Relaxed structures from a DFT study of randomly placed interstitial O atoms in Ru2Al3 (I4/mmm); 6.0 per 100 lattice sites

They can include metastable forms, forms that only their symmetry keeps from distorting, and reference structures, such as a clean host or a free molecule. Many lattices were held, and may come from another functional. Learned potentials proposed many of the starting structures, and made any amorphous part.

A periodic cell (120 Al, 12 O and 80 Ru atoms), relaxed in PBEsol with the lattice free:
212
Lattice="12.2332 -6.1292 0.0094 -6.1175 -12.26 0.0008 -0.0081 0.0053 -15.0484" pbc="T T T"
Al 0.076 -15.33 -14.973
Al -3.1 -12.234 -15.037
Al 2.988 -12.238 -14.985
Al -0.014 -9.267 -14.982
Al 6.084 -9.198 -14.989
Al 2.927 -6.121 -14.955
Al 6.196 -6.084 -15.001
Al 2.944 -3.076 -15.027
Al 0.031 -12.216 -14.934
Al 3.008 -9.224 -14.846
Ru 7.66 -13.821 -13.751
Ru 7.67 -7.647 -13.764
Ru 4.557 -4.663 -13.753
Ru 4.523 -16.857 -13.728
Ru 4.531 -13.82 -13.698
Ru -4.58 -10.717 -13.683
Ru 7.645 -10.742 -13.724
Ru -1.585 -7.701 -13.667
Ru -1.537 -4.541 -13.699
Ru 10.677 -7.669 -13.582
Ru -1.555 -13.754 -13.459
Ru 1.508 -1.524 -13.536
Ru 1.535 -13.795 -13.448
Ru -1.566 -10.719 -13.42
Ru 1.503 -10.743 -13.357
Ru 4.571 -10.74 -13.396
Ru 1.479 -7.68 -13.387
Ru 1.511 -4.561 -13.426
Ru 7.642 -4.604 -13.423
Ru 4.601 -7.662 -13.305
Al 6.083 -18.334 -12.492
Al 6.103 -15.328 -12.541
Al 6.136 -12.326 -12.483
Al 9.161 -12.246 -12.508
Al -0.114 -6.121 -12.436
Al 3.11 -15.327 -12.256
Al 9.191 -9.271 -12.333
Al 9.262 -6.112 -12.267
Al -0.021 -15.297 -12.16
Al -3.136 -12.246 -12.176
Al 6.206 -9.285 -12.155
Al -3.144 -9.164 -12.24
Al 6.151 -6.12 -12.178
Al -0.047 -3.01 -12.208
Al 3.075 -3.025 -12.187
Al -0.031 -12.298 -12.105
Al 3.111 -12.326 -12.131
Al -0.085 -9.166 -12.138
Al 3.043 -9.203 -12.056
Al 2.985 -6.136 -12.115
O 7.752 -8.237 -11.766
O 4.591 -4.134 -11.784
O 6.114 -17.819 -10.777
O 5.745 -15.379 -10.782
O 6.197 -12.932 -10.798
O 8.641 -12.248 -10.777
O -0.898 -6.087 -10.82
Al 1.513 -10.758 -10.458
Al 4.646 -7.649 -10.487
Al -1.557 -13.779 -10.368
Al 1.565 -13.826 -10.404
Al -1.575 -10.733 -10.404
Al 4.611 -10.749 -10.428
Al 1.477 -7.674 -10.421
Al 7.704 -4.603 -10.417
Al 1.541 -4.526 -10.36
Al 4.657 -13.882 -10.266
Al 1.526 -1.52 -10.306
Al 4.621 -16.818 -10.238
Al 7.706 -13.769 -10.156
Al -4.627 -10.705 -10.226
Al -1.573 -7.7 -10.221
Al 10.675 -7.693 -10.248
Al -1.562 -4.497 -10.195
Al 7.725 -10.754 -10.129
Al 7.718 -7.694 -10.089
Al 4.581 -4.572 -10.1
Ru 3.053 -9.201 -9.234
Ru 3.021 -6.144 -9.167
Ru 0.055 -15.295 -9.056
Ru 0.006 -12.256 -9.135
Ru 3.095 -12.285 -9.14
Ru -3.089 -12.244 -9.057
Ru 6.107 -9.257 -9.071
Ru -0.017 -9.206 -9.103
Ru 6.157 -6.125 -9.133
Ru 3.072 -15.34 -8.994
Ru -3.081 -9.195 -9.017
Ru 9.24 -6.127 -9.007
Ru 0.015 -3.042 -9.031
Ru 3.033 -3.016 -8.992
Ru 0.013 -6.104 -8.856
Ru 6.114 -12.253 -8.754
Ru 9.219 -9.232 -8.845
Ru 6.13 -15.346 -8.65
Ru -3.002 -6.134 -8.673
Ru -0.008 -0.043 -8.728
Al 4.571 -7.662 -7.704
Al -1.522 -13.76 -7.592
Al 1.528 -10.751 -7.619
Al 4.531 -10.719 -7.604
Al 1.514 -7.682 -7.616
Al 1.566 -13.766 -7.55
Al -1.513 -10.751 -7.536
Al 7.72 -7.691 -7.459
Al 1.521 -4.57 -7.489
Al 7.724 -4.587 -7.541
Al 4.562 -4.55 -7.532
Al 4.54 -16.879 -7.352
Al 4.513 -13.807 -7.405
Al 7.693 -13.835 -7.414
Al -4.563 -10.748 -7.374
Al 7.667 -10.699 -7.372
Al -1.471 -7.713 -7.401
Al -1.462 -4.55 -7.353
Al 1.541 -1.543 -7.411
Al 10.717 -7.684 -7.347
Ru 3.049 -9.195 -6.252
Ru 6.131 -6.145 -6.339
Ru 0.049 -12.247 -6.053
Ru 6.126 -9.14 -6.06
Ru 3.099 -6.104 -6.125
Ru 6.161 -3.087 -6.111
Ru -3.048 -12.255 -5.969
Ru 3.024 -12.252 -5.985
Ru 6.106 -12.237 -5.974
Ru 0.018 -9.246 -5.969
Ru 3.046 -3.105 -5.978
Ru 3.028 -15.311 -5.865
Ru -2.985 -9.251 -5.91
Ru -3.006 -6.102 -5.875
Ru 0.024 -6.128 -5.906
Ru 9.129 -6.135 -5.874
Ru 6.073 -15.344 -5.829
Ru 9.184 -9.193 -5.826
Ru 0.041 -3.076 -5.846
Ru 0.008 -0.008 -5.825
Al -1.478 -13.812 -4.977
Al 4.56 -10.683 -4.95
Al 1.591 -7.685 -4.957
Al 4.572 -7.634 -4.956
Al 7.671 -13.843 -4.892
Al 1.471 -13.785 -4.678
Al 1.571 -10.7 -4.7
Al 4.607 -4.611 -4.733
Al 7.55 -4.602 -4.662
Al 4.564 -13.726 -4.574
Al -1.467 -10.822 -4.649
Al -4.563 -10.724 -4.566
Al 7.565 -10.678 -4.607
Al -1.473 -7.685 -4.585
Al 7.579 -7.675 -4.64
Al 10.711 -7.659 -4.562
Al 1.601 -4.664 -4.615
Al -1.493 -4.599 -4.556
Al 1.6 -1.532 -4.604
Al 4.536 -16.878 -4.548
O 6.046 -5.755 -4.282
O 4.481 -10.041 -3.3
O 2.19 -7.717 -3.287
O -1.467 -14.037 -3.232
O 7.668 -13.33 -3.235
Al 9.149 -9.19 -2.951
Al 0.015 -0.018 -2.953
Al 2.986 -15.303 -2.929
Al 6.073 -15.346 -2.94
Al 9.174 -12.236 -2.929
Al -2.988 -9.262 -2.897
Al 0.025 -6.144 -2.883
Al 9.09 -6.148 -2.935
Al 0.056 -3.065 -2.93
Al 3.148 -3.061 -2.862
Al -2.997 -12.31 -2.848
Al 0.018 -12.302 -2.791
Al 6.145 -12.256 -2.848
Al 2.995 -12.241 -2.81
Al 0.021 -9.262 -2.825
Al 6.01 -9.087 -2.787
Al 6.057 -3.04 -2.76
Al 3.135 -6.175 -2.745
Al 3.073 -9.144 -2.552
Al 6.015 -6.165 -2.563
Ru 4.535 -16.875 -1.7
Ru 4.575 -13.773 -1.67
Ru -4.577 -10.732 -1.69
Ru -1.525 -7.699 -1.656
Ru 10.708 -7.669 -1.652
Ru -1.521 -4.582 -1.682
Ru -1.497 -10.803 -1.558
Ru 7.597 -10.679 -1.604
Ru 7.639 -7.669 -1.594
Ru 1.534 -4.626 -1.595
Ru 1.573 -1.547 -1.608
Ru 1.5 -13.785 -1.514
Ru 1.535 -10.72 -1.487
Ru 4.548 -4.563 -1.45
Ru 7.652 -4.564 -1.531
Ru 7.663 -13.898 -1.298
Ru 4.546 -10.727 -1.274
Ru 1.478 -7.681 -1.262
Ru 4.556 -7.64 -1.2
Ru -1.519 -13.788 -1.146
Al 6.021 -15.432 -0.161
Al -2.977 -6.074 -0.17
Al -0.002 -0.016 -0.158
Al 3.008 -15.325 -0.071
Al 6.052 -12.255 -0.073
Al -2.957 -9.323 -0.066
Al 9.208 -9.178 -0.134
Al -0.029 -6.091 -0.062
Al 9.176 -6.141 -0.113
Al 0.023 -3.046 -0.08

A periodic cell (120 Al, 12 O and 80 Ru atoms), relaxed in PBEsol with the lattice free:
212
Lattice="-12.1997 -0.0032 -0.0174 0.0214 -0.0006 15.0852 0.004 15.3122 0.0004" pbc="T T T"
Al -9.215 0.022 0.028
Al -6.07 0.004 0.005
Al -6.08 9.199 0.046
Al -2.97 12.287 0.029
Al -9.112 6.16 0.055
Al -12.166 9.218 0.089
Al -6.103 12.249 0.095
Al -12.185 12.261 0.089
Al -9.14 9.208 0.176
Al -9.148 12.241 0.176
Ru -1.524 4.583 0.93
Ru -4.572 4.594 1.114
Ru -4.51 1.542 1.236
Ru -10.645 4.584 1.224
Ru -7.651 1.549 1.316
Ru -1.517 1.538 1.258
Ru -1.519 7.645 1.273
Ru -4.521 10.738 1.268
Ru -4.519 7.607 1.447
Ru -10.702 1.577 1.547
Ru -7.602 4.563 1.566
Ru -10.691 7.613 1.62
Ru -10.669 13.799 1.606
Ru -4.527 13.773 1.604
Ru -1.477 13.81 1.572
Ru -7.591 7.613 1.692
Ru -10.66 10.719 1.69
Ru -7.57 10.715 1.656
Ru -1.527 10.715 1.654
Ru -7.615 13.836 1.664
Al -2.997 3.242 2.524
Al -0.091 3.199 2.54
Al -3.006 5.966 2.519
Al -0.074 5.971 2.548
Al -5.956 3.122 2.649
Al -6.041 0.014 2.803
Al -3.023 0.025 2.75
Al -12.191 0.054 2.814
Al -9.223 3.144 2.782
Al -5.971 6.044 2.843
Al -3.074 9.133 2.773
Al -9.181 0.052 2.884
Al -9.193 6.031 2.907
Al -6.019 9.128 2.873
Al -0.01 9.141 2.92
Al -6.072 12.287 2.911
Al -2.998 12.297 2.892
Al -0.005 12.283 2.945
Al -9.129 9.144 2.967
Al -9.113 12.283 2.966
O -6.837 1.619 3.282
O -4.387 2.339 3.35
O -1.554 6.81 3.332
O -4.534 10.22 3.267
O -1.576 2.369 3.356
O -2.96 4.611 3.815
O -0.161 4.582 3.802
Al -7.561 7.589 4.548
Al -10.68 10.716 4.538
Al -7.552 4.527 4.649
Al -10.739 7.576 4.599
Al -7.542 10.7 4.566
Al -1.546 10.666 4.608
Al -10.683 13.827 4.598
Al -4.528 13.842 4.617
Al -7.578 13.874 4.573
Al -1.497 13.886 4.648
Al -10.717 1.616 4.684
Al -4.474 7.585 4.787
Al -7.525 1.61 4.931
Al -10.849 4.571 4.913
Al -4.494 1.649 5.018
Al -1.529 1.652 5.01
Al -4.394 4.554 5.032
Al -1.534 7.517 4.986
Al -4.531 10.705 4.95
Al -1.539 4.591 5.102
Ru -9.163 6.091 5.844
Ru -9.123 9.169 5.793
Ru -9.121 12.267 5.801
Ru -9.147 0.042 5.89
Ru -6.058 6.092 5.939
Ru -12.187 9.164 5.855
Ru -6.085 12.291 5.884
Ru -2.99 12.287 5.936
Ru 0.003 12.271 5.873
Ru -12.17 0.04 5.992
Ru -6.036 -0.001 6.044
Ru -9.162 3.081 6.007
Ru -6.088 9.134 6.002
Ru -3.016 0.014 6.054
Ru -3.013 9.145 6.106
Ru -6.053 3.11 6.276
Ru 0.007 3.033 6.407
Ru -3.036 6.137 6.433
Ru 0.011 6.132 6.403
Ru -2.993 3.058 6.49
Al -10.65 10.738 7.315
Al -7.629 7.649 7.375
Al -10.582 7.732 7.406
Al -7.626 10.704 7.358
Al -10.651 13.795 7.416
Al -7.654 13.798 7.374
Al -7.658 4.635 7.485
Al -1.512 10.741 7.456
Al -4.515 13.762 7.466
Al -1.496 13.806 7.526
Al -10.625 1.484 7.592
Al -7.655 1.549 7.602
Al -4.574 7.729 7.632
Al -4.497 10.705 7.562
Al -4.535 1.494 7.725
Al -10.628 4.554 7.665
Al -1.551 7.694 7.715
Al -1.486 1.442 7.763
Al -4.554 4.582 7.788
Al -1.495 4.605 7.88
Ru -12.151 9.212 8.758
Ru -9.149 12.225 8.836
Ru -6.106 12.199 8.843
Ru -9.174 6.169 8.902
Ru -9.152 9.255 8.878
Ru -12.172 12.255 8.898
Ru -6.12 0.01 8.995
Ru -6.063 6.178 8.983
Ru -3.008 12.236 9.05
Ru -9.155 15.294 9.011
Ru -6.07 9.265 9.054
Ru -12.158 15.261 9.134
Ru -9.136 3.045 9.153
Ru -6.094 3.035 9.248
Ru -3.007 9.234 9.213
Ru -3.019 15.267 9.184
Ru -12.14 3.045 9.297
Ru -12.154 6.18 9.259
Ru -3.06 6.161 9.325
Ru -3.035 3.032 9.365
Al -7.615 13.704 10.045
Al -7.63 4.687 10.143
Al -7.633 7.717 10.051
Al -4.636 13.709 10.128
Al -10.609 10.772 10.208
Al -10.583 7.754 10.251
Al -7.642 10.762 10.263
Al -1.403 10.762 10.335
Al -10.63 13.676 10.283
Al -7.631 1.441 10.444
Al -4.587 10.795 10.423
Al -1.471 13.692 10.412
Al -10.611 1.439 10.459
Al -4.597 1.42 10.515
Al -1.463 1.458 10.537
Al -4.626 4.619 10.543
Al -10.577 4.654 10.489
Al -4.647 7.733 10.468
Al -1.489 7.712 10.497
Al -1.472 4.629 10.593
O -12.05 9.726 10.798
O -7.625 5.345 11.797
O -8.003 7.828 11.787
O -7.926 13.625 11.799
O -5.319 13.692 11.779
Al -3.032 3.015 12.05
Al -12.118 3.034 12.05
Al -6.106 2.993 12.13
Al -12.09 6.248 12.081
Al -3.061 6.182 12.067
Al -2.983 9.271 12.138
Al -9.115 3.019 12.15
Al -6.139 9.273 12.233
Al -12.119 15.204 12.152
Al -9.1 15.159 12.213
Al -2.991 15.239 12.169
Al -6.077 6.195 12.277
Al -9.13 6.297 12.251
Al -9.139 9.255 12.313
Al -12.099 12.225 12.329
Al -2.964 12.208 12.257
Al -6.128 15.266 12.272
Al -9.124 12.238 12.359
Al -6.158 12.188 12.384
Al -12.097 9.248 12.503
Ru -10.599 4.617 13.343
Ru -4.582 4.574 13.328
Ru -1.475 4.615 13.252
Ru -10.631 1.475 13.411
Ru -7.638 1.467 13.446
Ru -4.552 1.452 13.389
Ru -1.461 1.489 13.377
Ru -4.588 7.724 13.425
Ru -1.502 7.687 13.421
Ru -4.525 10.746 13.485
Ru -1.468 13.752 13.512
Ru -10.593 7.706 13.641
Ru -10.628 13.759 13.629
Ru -7.613 4.566 13.734
Ru -7.624 10.721 13.653
Ru -10.604 10.757 13.743
Ru -1.472 10.759 13.655
Ru -4.516 13.749 13.767
Ru -7.6 7.726 13.862
Ru -7.613 13.753 13.908
Al -12.1 2.99 14.83
Al -3.033 2.982 14.786
Al -3.069 6.197 14.818
Al -6.082 2.988 14.932
Al -12.118 6.179 14.878
Al -12.154 -0.003 15.021
Al -9.149 3.001 14.986
Al -2.998 9.18 14.993
Al -2.961 15.29 14.997
Al -6.1 6.182 15.074

A periodic cell (120 Al, 12 O and 80 Ru atoms), relaxed in PBEsol with the lattice free:
212
Lattice="12.2368 -6.1339 -0.0188 -6.1155 -12.2617 -0.0146 0.0112 -3.0882 -15.0435" pbc="T T T"
Al -0.087 -15.346 -15.054
Al 6.301 -18.26 -15.013
Al 0.082 -18.226 -14.971
Al -3.07 -15.364 -15.049
Al 3.135 -15.312 -14.993
Al 6.155 -15.315 -15.019
Al -3.08 -12.259 -15.023
Al 3.109 -12.32 -14.996
Al 6.163 -12.335 -15.006
Al -0.042 -12.245 -14.983
Al 6.236 -9.29 -14.968
Al 9.064 -9.294 -14.961
Al 0.064 -6.159 -14.974
Al 2.948 -5.953 -15.001
Al 0.162 -3.155 -14.979
Al 2.929 -18.256 -14.93
Al 2.971 -9.305 -14.89
Al 0.041 -9.227 -14.924
Ru 4.596 -7.579 -13.854
Ru 4.606 -19.815 -13.839
Ru 1.543 -13.804 -13.786
Ru -1.571 -13.815 -13.566
Ru 7.649 -13.838 -13.555
Ru -1.477 -7.719 -13.553
Ru 7.703 -16.842 -13.476
Ru 10.746 -10.743 -13.539
Ru -1.556 -16.884 -13.42
Ru 4.618 -16.902 -13.398
Ru 1.504 -16.784 -13.396
Ru -4.613 -13.793 -13.45
Ru 4.61 -13.81 -13.423
Ru 1.534 -10.783 -13.367
Ru 4.628 -10.765 -13.448
Ru -1.528 -10.747 -13.431
Ru 7.641 -10.747 -13.436
Ru 1.572 -7.673 -13.385
Ru 7.646 -7.664 -13.422
Ru 1.521 -4.592 -13.392
Al 9.231 -12.291 -12.477
Al 6.202 -18.365 -12.161
Al -3.056 -15.305 -12.162
Al -0.06 -15.276 -12.184
Al -3.04 -12.291 -12.173
Al -0.05 -12.304 -12.191
Al 3.099 -12.264 -12.161
Al -3.021 -9.179 -12.206
Al -0.05 -3.06 -12.165
Al 3.015 -18.368 -12.123
Al 3.101 -15.333 -12.147
Al 6.165 -15.333 -12.142
Al 6.166 -12.294 -12.144
Al 9.211 -9.264 -12.147
Al -0.012 -9.217 -12.11
Al 3.12 -9.231 -12.128
Al 6.089 -9.204 -12.145
Al -0.039 -6.15 -12.13
Al 3.035 -6.13 -12.103
Al 6.13 -6.122 -12.121
O 1.033 -13.785 -11.8
O 4.599 -8.058 -11.816
O 10.678 -8.12 -11.817
O 9.204 -12.668 -10.768
Al 4.627 -16.903 -10.524
Al 1.489 -16.79 -10.508
Al 4.602 -13.795 -10.467
Al 1.535 -7.722 -10.458
Al 7.641 -7.716 -10.456
Al 4.571 -4.618 -10.453
Al 7.721 -16.844 -10.45
Al -4.595 -13.826 -10.426
Al 7.716 -13.798 -10.373
Al 1.514 -10.785 -10.446
Al 4.626 -10.757 -10.396
Al 7.652 -10.755 -10.399
Al -1.554 -10.741 -10.406
Al -1.548 -7.677 -10.358
Al 1.48 -4.572 -10.449
Al -1.557 -13.795 -10.339
Al 10.73 -10.758 -10.333
Al 1.522 -13.791 -10.128
Al 4.58 -7.697 -10.121
Al 10.705 -7.679 -10.136
Ru 3.02 -18.376 -9.244
Ru 6.172 -18.39 -9.19
Ru 3.096 -15.363 -9.231
Ru 6.143 -15.347 -9.228
Ru 0 -9.245 -9.175
Ru 3.006 -6.131 -9.185
Ru 6.139 -6.123 -9.194
Ru -3.074 -15.347 -9.143
Ru -0.059 -15.349 -9.078
Ru -3.065 -12.282 -9.1
Ru 3.09 -12.264 -9.129
Ru 6.16 -12.289 -9.123
Ru 3.039 -9.275 -9.068
Ru 6.152 -9.254 -9.067
Ru 9.146 -9.271 -9.087
Ru 0.006 -6.16 -9.144
Ru -0.05 -12.262 -9.02
Ru -3.059 -9.211 -9.031
Ru 0.028 -3.081 -9.019
Ru 9.182 -12.252 -8.739
Al 4.628 -16.898 -7.745
Al 1.498 -16.85 -7.699
Al 4.632 -13.818 -7.679
Al 4.563 -4.604 -7.657
Al -4.549 -13.826 -7.565
Al 1.496 -13.785 -7.576
Al -4.54 -10.754 -7.586
Al 1.529 -10.777 -7.593
Al 4.623 -10.751 -7.557
Al -1.525 -7.757 -7.562
Al 1.525 -7.746 -7.646
Al 4.605 -7.737 -7.589
Al 7.639 -7.704 -7.648
Al 10.7 -7.691 -7.595
Al 1.544 -4.557 -7.604
Al -1.565 -13.812 -7.511
Al 7.637 -13.817 -7.524
Al -1.576 -10.771 -7.548
Al 7.61 -10.762 -7.489
Al 10.704 -10.662 -7.528
Ru 3.05 -15.391 -6.29
Ru 3.034 -6.168 -6.251
Ru -0.022 -6.132 -6.333
Ru 9.12 -6.126 -6.255
Ru 6.158 -18.417 -6.186
Ru 6.161 -15.382 -6.186
Ru 0.011 -9.283 -6.23
Ru 6.152 -6.135 -6.215
Ru 3.102 -12.259 -6.129
Ru 9.13 -9.214 -6.062
Ru -0.002 -15.354 -6.031
Ru 6.12 -12.286 -5.97
Ru -3.067 -9.216 -5.965
Ru 3.024 -9.234 -5.989
Ru 6.143 -9.248 -6.032
Ru 0.019 -3.1 -5.965
Ru 3.043 -3.069 -5.97
Ru -3.079 -12.304 -5.937
Ru -0.023 -12.273 -5.928
Ru 9.197 -12.261 -5.878
Al 4.563 -16.907 -5.054
Al 4.571 -13.913 -4.997
Al 1.591 -13.844 -4.979
Al 4.585 -7.639 -4.998
Al 10.684 -7.624 -5.017
Al 4.573 -4.693 -4.977
Al 1.554 -16.873 -4.801
Al -1.53 -7.678 -4.783
Al 1.59 -7.597 -4.763
Al 7.644 -7.61 -4.839
Al 1.579 -4.663 -4.77
Al -4.66 -13.773 -4.662
Al 7.619 -13.823 -4.682
Al 1.575 -10.807 -4.71
Al -4.645 -10.737 -4.723
Al -1.585 -10.739 -4.714
Al 4.586 -10.742 -4.686
Al -1.543 -4.54 -4.681
Al -1.511 -13.856 -4.628
Al 7.658 -10.723 -4.632
O 0.034 -8.526 -4.262
O 0.508 -6.107 -4.263
O 4.55 -17.371 -3.315
O 4.592 -14.632 -3.329
O 2.224 -13.786 -3.321
O 5.062 -7.654 -3.285
O 10.213 -7.592 -3.31
O 4.588 -5.225 -3.278
Al 9.246 -12.256 -2.941
Al -3.092 -12.241 -2.922
Al -0.051 -12.192 -2.903
Al 6.125 -12.243 -2.869
Al -3.044 -9.172 -2.871
Al 6.137 -9.151 -2.879
Al 9.171 -9.119 -2.875
Al 3.001 -3.076 -2.869
Al 6.072 -18.327 -2.777
Al 0.009 -15.34 -2.802
Al 6.189 -15.328 -2.767
Al 3.087 -12.215 -2.781
Al 3.016 -9.193 -2.833
Al 6.136 -6.165 -2.78
Al 9.162 -6.126 -2.753
Al 0.043 -3.107 -2.832
Al 3.032 -15.337 -2.673
Al -0.016 -9.147 -2.594
Al 3.082 -6.108 -2.606
Al 0.039 -6.126 -2.541
Ru -1.546 -13.8 -1.663
Ru 7.669 -13.754 -1.608
Ru 1.516 -10.752 -1.59
Ru -1.589 -10.724 -1.555
Ru 4.616 -10.692 -1.577
Ru 7.669 -10.71 -1.641
Ru -1.521 -4.536 -1.563
Ru 1.502 -1.507 -1.608
Ru -4.607 -10.715 -1.527
Ru 7.635 -4.571 -1.51
Ru 1.58 -7.669 -1.368
Ru 7.642 -7.67 -1.44
Ru -1.569 -7.626 -1.413
Ru 1.597 -4.552 -1.4
Ru 4.613 -13.755 -1.296
Ru 1.5 -13.726 -1.324
Ru 10.751 -7.654 -1.262
Ru 4.577 -7.687 -1.226
Ru 4.608 -4.505 -1.171
Ru 4.569 -16.825 -1.134
Al 9.163 -12.226 -0.029
Al 9.147 -9.244 -0.046
